Relaxed structures from a DFT study of a free-standing 0.52 nm thick (100) film of Co (Fm-3m); 3 atomic layers

They can include metastable forms, forms that only their symmetry keeps from distorting, and reference structures, such as a clean host or a free molecule. Many lattices were held, and may come from another functional.

A film (3 Co atoms, net moment 5.3 μB), relaxed in PBEsol:
3
Lattice="2.4482 0 0 0 2.4482 0 0 0 18.5" pbc="T T F"
Co 0 0 7.558
Co 1.224 1.224 9.25
Co 0 0 10.942
